Relaxed surfaces of BeSiTe2 (R3m)

Miller indices refer to the conventional cell with roughly a = 3.9 Å, c = 22.9 Å. A slab's termination, or an adsorbate's site, needn't be the most stable one. Unless it was free, the lattice is the bulk crystal's, which may come from another functional.

A (0001) slab (2 Be, 2 Si and 4 Te atoms), relaxed in r2SCAN+rVV10 with the first 4 atoms held:
8
Lattice="3.9275 0 0 -1.9637 3.4013 0 0 0 26.4256" pbc="T T F"
Si 0 2.268 10.12
Te 0 0 11.538
Te 0 2.268 14.888
Be 1.964 1.134 15.626
Te 0 0 7.178
Be 0 2.268 7.863
Si 1.964 1.134 17.868
Te 0 2.268 19.27
